Relaxed structures from a DFT study of W on Co's site in Co (Fm-3m)

They can include metastable forms and reference structures, such as a clean host or a free molecule. Learned potentials proposed many of the starting structures, and made any amorphous part.

A periodic cell (Co107W, net moment 178.7 μB), relaxed in RPBE:
108
Lattice="0 -10.6665 0 -10.6665 0 0 0 0 -10.6665" pbc="T T T"
Co -7.121 -8.889 -8.889
Co -3.546 -8.889 -8.889
W 0 -8.889 -8.889
Co -8.855 -7.078 -8.889
Co -5.333 -7.112 -8.889
Co -1.811 -7.078 -8.889
Co -7.102 -5.324 -8.889
Co -3.565 -5.324 -8.889
Co 0 -5.343 -8.889
Co -8.889 -3.555 -8.889
Co -5.333 -3.555 -8.889
Co -1.777 -3.555 -8.889
Co -7.102 -1.787 -8.889
Co -3.565 -1.787 -8.889
Co 0 -1.768 -8.889
Co -8.855 -0.033 -8.889
Co -5.333 0.001 -8.889
Co -1.811 -0.033 -8.889
Co -8.855 -8.889 -7.078
Co -5.333 -8.889 -7.112
Co -1.811 -8.889 -7.078
Co -7.108 -7.107 -7.107
Co -3.558 -7.107 -7.107
Co 0 -7.078 -7.078
Co -8.885 -5.33 -7.107
Co -5.333 -5.331 -7.11
Co -1.782 -5.33 -7.107
Co -7.108 -3.555 -7.11
Co -3.558 -3.555 -7.11
Co 0 -3.555 -7.112
Co -8.885 -1.781 -7.107
Co -5.333 -1.78 -7.11
Co -1.782 -1.781 -7.107
Co -7.108 -0.004 -7.107
Co -3.558 -0.004 -7.107
Co 0 -0.033 -7.078
Co -7.102 -8.889 -5.324
Co -3.565 -8.889 -5.324
Co 0 -8.889 -5.343
Co -8.885 -7.107 -5.33
Co -5.333 -7.11 -5.331
Co -1.782 -7.107 -5.33
Co -7.108 -5.331 -5.331
Co -3.558 -5.331 -5.331
Co 0 -5.324 -5.324
Co -8.887 -3.555 -5.331
Co -5.333 -3.555 -5.332
Co -1.779 -3.555 -5.331
Co -7.108 -1.78 -5.331
Co -3.558 -1.78 -5.331
Co 0 -1.787 -5.324
Co -8.885 -0.004 -5.33
Co -5.333 -0.001 -5.331
Co -1.782 -0.004 -5.33
Co -8.889 -8.889 -3.555
Co -5.333 -8.889 -3.555
Co -1.777 -8.889 -3.555
Co -7.108 -7.11 -3.555
Co -3.558 -7.11 -3.555
Co 0 -7.112 -3.555
Co -8.887 -5.331 -3.555
Co -5.333 -5.332 -3.555
Co -1.779 -5.331 -3.555
Co -7.109 -3.555 -3.555
Co -3.557 -3.555 -3.555
Co 0 -3.555 -3.555
Co -8.887 -1.78 -3.555
Co -5.333 -1.779 -3.555
Co -1.779 -1.78 -3.555
Co -7.108 -0.001 -3.555
Co -3.558 -0.001 -3.555
Co 0 0.001 -3.555
Co -7.102 -8.889 -1.787
Co -3.565 -8.889 -1.787
Co 0 -8.889 -1.768
Co -8.885 -7.107 -1.781
Co -5.333 -7.11 -1.78
Co -1.782 -7.107 -1.781
Co -7.108 -5.331 -1.78
Co -3.558 -5.331 -1.78
Co 0 -5.324 -1.787
Co -8.887 -3.555 -1.78
Co -5.333 -3.555 -1.779
Co -1.779 -3.555 -1.78
Co -7.108 -1.78 -1.78
Co -3.558 -1.78 -1.78
Co 0 -1.787 -1.787
Co -8.885 -0.004 -1.781
Co -5.333 -0.001 -1.78
Co -1.782 -0.004 -1.781
Co -8.855 -8.889 -0.033
Co -5.333 -8.889 0.001
Co -1.811 -8.889 -0.033
Co -7.108 -7.107 -0.004
Co -3.558 -7.107 -0.004
Co 0 -7.078 -0.033
Co -8.885 -5.33 -0.004
Co -5.333 -5.331 -0.001
Co -1.782 -5.33 -0.004
Co -7.108 -3.555 -0.001
Co -3.558 -3.555 -0.001
Co 0 -3.555 0.001
Co -8.885 -1.781 -0.004
Co -5.333 -1.78 -0.001
Co -1.782 -1.781 -0.004
Co -7.108 -0.004 -0.004
Co -3.558 -0.004 -0.004
Co 0 -0.033 -0.033

A periodic cell (Co107W, net moment 167.7 μB), relaxed in PBEsol:
108
Lattice="0 -10.3999 0 -10.3999 0 0 0 0 -10.3999" pbc="T T T"
Co -6.942 -8.667 -8.667
Co -3.458 -8.667 -8.667
W 0 -8.667 -8.667
Co -8.633 -6.9 -8.667
Co -5.2 -6.934 -8.667
Co -1.767 -6.9 -8.667
Co -6.924 -5.191 -8.667
Co -3.476 -5.191 -8.667
Co 0 -5.209 -8.667
Co -8.667 -3.467 -8.667
Co -5.2 -3.467 -8.667
Co -1.733 -3.467 -8.667
Co -6.924 -1.743 -8.667
Co -3.476 -1.743 -8.667
Co 0 -1.724 -8.667
Co -8.633 -0.034 -8.667
Co -5.2 0 -8.667
Co -1.767 -0.034 -8.667
Co -8.633 -8.667 -6.9
Co -5.2 -8.667 -6.934
Co -1.767 -8.667 -6.9
Co -6.929 -6.929 -6.929
Co -3.471 -6.929 -6.929
Co 0 -6.9 -6.9
Co -8.663 -5.196 -6.929
Co -5.2 -5.198 -6.932
Co -1.737 -5.196 -6.929
Co -6.931 -3.467 -6.932
Co -3.469 -3.467 -6.932
Co 0 -3.467 -6.934
Co -8.663 -1.737 -6.929
Co -5.2 -1.735 -6.932
Co -1.737 -1.737 -6.929
Co -6.929 -0.004 -6.929
Co -3.471 -0.004 -6.929
Co 0 -0.034 -6.9
Co -6.924 -8.667 -5.191
Co -3.476 -8.667 -5.191
Co 0 -8.667 -5.209
Co -8.663 -6.929 -5.196
Co -5.2 -6.932 -5.198
Co -1.737 -6.929 -5.196
Co -6.931 -5.198 -5.198
Co -3.469 -5.198 -5.198
Co 0 -5.191 -5.191
Co -8.665 -3.467 -5.198
Co -5.2 -3.467 -5.198
Co -1.735 -3.467 -5.198
Co -6.931 -1.735 -5.198
Co -3.469 -1.735 -5.198
Co 0 -1.743 -5.191
Co -8.663 -0.004 -5.196
Co -5.2 -0.002 -5.198
Co -1.737 -0.004 -5.196
Co -8.667 -8.667 -3.467
Co -5.2 -8.667 -3.467
Co -1.733 -8.667 -3.467
Co -6.931 -6.932 -3.467
Co -3.469 -6.932 -3.467
Co 0 -6.934 -3.467
Co -8.665 -5.198 -3.467
Co -5.2 -5.198 -3.467
Co -1.735 -5.198 -3.467
Co -6.932 -3.467 -3.467
Co -3.468 -3.467 -3.467
Co 0 -3.467 -3.467
Co -8.665 -1.735 -3.467
Co -5.2 -1.735 -3.467
Co -1.735 -1.735 -3.467
Co -6.931 -0.002 -3.467
Co -3.469 -0.002 -3.467
Co 0 0 -3.467
Co -6.924 -8.667 -1.743
Co -3.476 -8.667 -1.743
Co 0 -8.667 -1.724
Co -8.663 -6.929 -1.737
Co -5.2 -6.932 -1.735
Co -1.737 -6.929 -1.737
Co -6.931 -5.198 -1.735
Co -3.469 -5.198 -1.735
Co 0 -5.191 -1.743
Co -8.665 -3.467 -1.735
Co -5.2 -3.467 -1.735
Co -1.735 -3.467 -1.735
Co -6.931 -1.735 -1.735
Co -3.469 -1.735 -1.735
Co 0 -1.743 -1.743
Co -8.663 -0.004 -1.737
Co -5.2 -0.002 -1.735
Co -1.737 -0.004 -1.737
Co -8.633 -8.667 -0.034
Co -5.2 -8.667 0
Co -1.767 -8.667 -0.034
Co -6.929 -6.929 -0.004
Co -3.471 -6.929 -0.004
Co 0 -6.9 -0.034
Co -8.663 -5.196 -0.004
Co -5.2 -5.198 -0.002
Co -1.737 -5.196 -0.004
Co -6.931 -3.467 -0.002
Co -3.469 -3.467 -0.002
Co 0 -3.467 0
Co -8.663 -1.737 -0.004
Co -5.2 -1.735 -0.002
Co -1.737 -1.737 -0.004
Co -6.929 -0.004 -0.004
Co -3.471 -0.004 -0.004
Co 0 -0.034 -0.034
